Relaxed structures: monolayer ZrSe3 on Pb(110)

The learned potential PET-MAD placed the sheet on the contact. DFT then relaxed the sheet and the contact's outer planes.

The sheet on a slab of the contact (Pb55Se54Zr18), relaxed in r2SCAN+rVV10:
127
Lattice="3.7611 10.8965 0 -15.0443 5.4483 0 0 0 29.8752" pbc="T T F"
Pb 0 0 7.044
Pb -3.419 3.467 7.044
Pb -9.232 4.458 7.044
Pb -1.026 5.944 7.044
Pb -6.838 6.934 7.044
Pb -12.651 7.925 7.044
Pb 1.368 8.42 7.044
Pb -4.445 9.411 7.044
Pb -10.258 10.401 7.044
Pb -2.051 11.887 7.044
Pb -7.864 12.878 7.044
Pb -0.513 2.972 8.551
Pb -6.325 3.962 8.551
Pb -12.138 4.953 8.551
Pb 1.881 5.448 8.551
Pb -3.932 6.439 8.551
Pb -9.745 7.429 8.551
Pb -1.539 8.915 8.551
Pb -7.351 9.906 8.551
Pb 0.855 11.392 8.551
Pb -4.958 12.382 8.551
Pb -10.77 13.373 8.551
Pb 0 0 10.356
Pb -3.419 3.467 10.356
Pb -9.232 4.458 10.356
Pb -1.026 5.944 10.356
Pb -6.838 6.934 10.356
Pb -12.651 7.925 10.356
Pb 1.368 8.42 10.356
Pb -4.445 9.411 10.356
Pb -10.258 10.401 10.356
Pb -2.051 11.887 10.356
Pb -7.864 12.878 10.356
Pb -0.513 2.972 12.2
Pb -6.325 3.962 12.2
Pb -12.138 4.953 12.2
Pb 1.881 5.448 12.2
Pb -3.932 6.439 12.2
Pb -9.745 7.429 12.2
Pb -1.539 8.915 12.2
Pb -7.351 9.906 12.2
Pb 0.855 11.392 12.2
Pb -4.958 12.382 12.2
Pb -10.77 13.373 12.2
Pb -3.43 3.437 13.773
Pb -9.237 4.487 13.817
Pb -4.445 9.377 13.807
Pb -10.246 10.44 13.77
Pb -2.095 11.873 13.846
Pb -15.018 5.462 13.852
Pb -0.97 5.894 13.868
Pb -12.687 7.969 13.852
Pb 1.332 8.415 13.866
Pb -7.807 12.883 13.878
Pb -6.849 6.932 13.981
Se -6.927 2.833 16.64
Se -10.696 5.712 16.621
Se -3.177 5.739 16.627
Se -10.682 8.151 16.634
Se -3.16 8.167 16.628
Se -6.93 11.015 16.649
Se 0.59 11.133 16.639
Se -10.687 13.634 16.634
Se -3.166 2.742 16.728
Se 0.591 2.922 16.667
Se -6.922 5.506 16.723
Se 0.596 5.496 16.677
Se -6.935 8.396 16.714
Se -3.159 11.107 16.716
Se -10.696 11.153 16.714
Se -6.94 13.705 16.732
Se -14.443 5.558 16.771
Se 0.585 8.344 16.765
Zr -1.267 1.489 18.243
Zr -8.786 6.934 18.226
Zr -1.268 6.922 18.24
Zr -12.587 6.962 18.243
Zr -5.074 6.954 18.23
Zr -12.594 12.399 18.243
Zr -5.053 12.39 18.219
Zr -8.793 12.385 18.258
Zr -1.3 12.393 18.265
Se -8.817 4.216 19.251
Se -5.04 4.222 19.254
Se -1.297 4.214 19.256
Se -12.562 9.672 19.254
Se -8.82 9.663 19.253
Se -5.039 9.67 19.251
Se -1.292 9.663 19.258
Se 2.475 9.667 19.271
Se -8.807 15.118 19.26
Se -3.158 1.486 20.237
Se -10.682 6.94 20.216
Se -6.93 6.944 20.232
Se -3.173 6.943 20.214
Se 0.588 6.935 20.241
Se -14.446 6.952 20.243
Se -10.699 12.399 20.232
Se -6.918 12.381 20.237
Se -3.183 12.4 20.237
Zr -10.69 4.218 21.226
Zr -6.93 4.219 21.221
Zr -3.17 4.216 21.229
Zr 0.593 4.218 21.226
Zr -10.689 9.668 21.227
Zr -6.928 9.666 21.22
Zr -3.167 9.668 21.227
Zr 0.591 9.666 21.232
Zr -10.688 15.117 21.233
Se -5.052 3.041 22.85
Se -8.807 5.399 22.848
Se -5.052 8.485 22.847
Se -8.807 10.845 22.848
Se -1.288 3.045 22.858
Se -12.566 5.395 22.861
Se -5.051 5.393 22.856
Se -1.287 5.397 22.852
Se -12.572 8.488 22.851
Se -8.808 8.492 22.855
Se -1.292 8.491 22.861
Se 2.473 8.49 22.862
Se -12.571 10.84 22.858
Se -5.051 10.837 22.857
Se -1.291 10.843 22.858
Se 2.474 10.841 22.864
Se -8.806 13.939 22.859
Se -5.047 13.944 22.856

The sheet on a slab of the contact (Pb66Se54Zr18), relaxed in r2SCAN+rVV10:
138
Lattice="3.7611 10.8965 0 -15.0443 5.4483 0 0 0 31.7999" pbc="T T F"
Pb -0.513 2.972 7.191
Pb -6.325 3.962 7.191
Pb -12.138 4.953 7.191
Pb 1.881 5.448 7.191
Pb -3.932 6.439 7.191
Pb -9.745 7.429 7.191
Pb -1.539 8.915 7.191
Pb -7.351 9.906 7.191
Pb 0.855 11.392 7.191
Pb -4.958 12.382 7.191
Pb -10.77 13.373 7.191
Pb 0 0 8.659
Pb -3.419 3.467 8.659
Pb -9.232 4.458 8.659
Pb -1.026 5.944 8.659
Pb -6.838 6.934 8.659
Pb -12.651 7.925 8.659
Pb 1.368 8.42 8.659
Pb -4.445 9.411 8.659
Pb -10.258 10.401 8.659
Pb -2.051 11.887 8.659
Pb -7.864 12.878 8.659
Pb -0.513 2.972 10.566
Pb -6.325 3.962 10.566
Pb -12.138 4.953 10.566
Pb 1.881 5.448 10.566
Pb -3.932 6.439 10.566
Pb -9.745 7.429 10.566
Pb -1.539 8.915 10.566
Pb -7.351 9.906 10.566
Pb 0.855 11.392 10.566
Pb -4.958 12.382 10.566
Pb -10.77 13.373 10.566
Pb 0 0 12.191
Pb -3.419 3.467 12.191
Pb -9.232 4.458 12.191
Pb -1.026 5.944 12.191
Pb -6.838 6.934 12.191
Pb -12.651 7.925 12.191
Pb 1.368 8.42 12.191
Pb -4.445 9.411 12.191
Pb -10.258 10.401 12.191
Pb -2.051 11.887 12.191
Pb -7.864 12.878 12.191
Pb -0.513 2.972 14.16
Pb -6.325 3.962 14.16
Pb -12.138 4.953 14.16
Pb 1.881 5.448 14.16
Pb -3.932 6.439 14.16
Pb -9.745 7.429 14.16
Pb -1.539 8.915 14.16
Pb -7.351 9.906 14.16
Pb 0.855 11.392 14.16
Pb -4.958 12.382 14.16
Pb -10.77 13.373 14.16
Pb -3.417 3.507 15.71
Pb -12.66 7.88 15.667
Pb 1.373 8.396 15.722
Pb -4.436 9.451 15.676
Pb -10.222 10.362 15.745
Pb -2.009 11.891 15.744
Pb -9.194 4.461 15.768
Pb -6.895 6.987 15.772
Pb 3.709 10.903 15.783
Pb -7.889 12.868 15.751
Pb -1.01 5.946 15.878
Se -0.887 1.908 18.53
Se -12.174 4.731 18.517
Se -4.655 4.751 18.513
Se -4.634 7.181 18.511
Se -8.406 9.999 18.548
Se -0.887 10.09 18.519
Se -12.182 10.213 18.517
Se -12.164 12.654 18.503
Se -4.644 12.685 18.524
Se -4.657 1.811 18.596
Se -0.882 4.517 18.599
Se -8.404 4.571 18.643
Se -12.163 7.214 18.593
Se -8.41 7.425 18.562
Se -0.892 7.402 18.602
Se 2.884 10.097 18.617
Se -4.65 10.17 18.609
Se -8.414 12.812 18.653
Zr -14.069 5.982 20.137
Zr -10.268 5.966 20.127
Zr -6.545 5.998 20.124
Zr -2.743 5.963 20.116
Zr 0.971 5.983 20.111
Zr -10.276 11.403 20.124
Zr -6.546 11.428 20.128
Zr -2.753 11.421 20.146
Zr 0.998 11.425 20.103
Se -2.777 3.249 21.134
Se -6.523 3.256 21.14
Se 1.004 3.255 21.135
Se -10.299 8.694 21.135
Se -6.518 8.704 21.139
Se -2.774 8.697 21.136
Se 1 8.701 21.132
Se -10.292 14.144 21.14
Se -6.529 14.148 21.153
Se -0.897 0.536 22.118
Se -12.163 5.969 22.112
Se -8.403 5.983 22.122
Se -4.644 5.976 22.099
Se -0.886 5.974 22.116
Se -12.176 11.426 22.099
Se -8.414 11.416 22.123
Se -4.656 11.431 22.119
Se -0.872 11.417 22.118
Zr -8.407 3.253 23.115
Zr -4.648 3.252 23.111
Zr -0.887 3.252 23.104
Zr -12.171 8.698 23.11
Zr -8.408 8.7 23.108
Zr -4.645 8.703 23.113
Zr -0.885 8.699 23.105
Zr 2.874 8.7 23.108
Zr -8.411 14.147 23.116
Se -2.765 2.08 24.739
Se -10.289 4.43 24.743
Se -6.525 4.43 24.743
Se -2.764 4.434 24.73
Se 0.993 4.426 24.737
Se -14.053 7.52 24.73
Se -10.289 7.525 24.738
Se -6.529 7.521 24.733
Se -2.764 7.525 24.738
Se 0.992 7.519 24.73
Se -10.288 9.879 24.732
Se -6.529 9.875 24.739
Se -2.763 9.879 24.733
Se 0.993 9.873 24.737
Se -10.294 12.971 24.742
Se -6.529 12.973 24.744
Se -2.765 12.972 24.74
Se -10.293 15.326 24.739
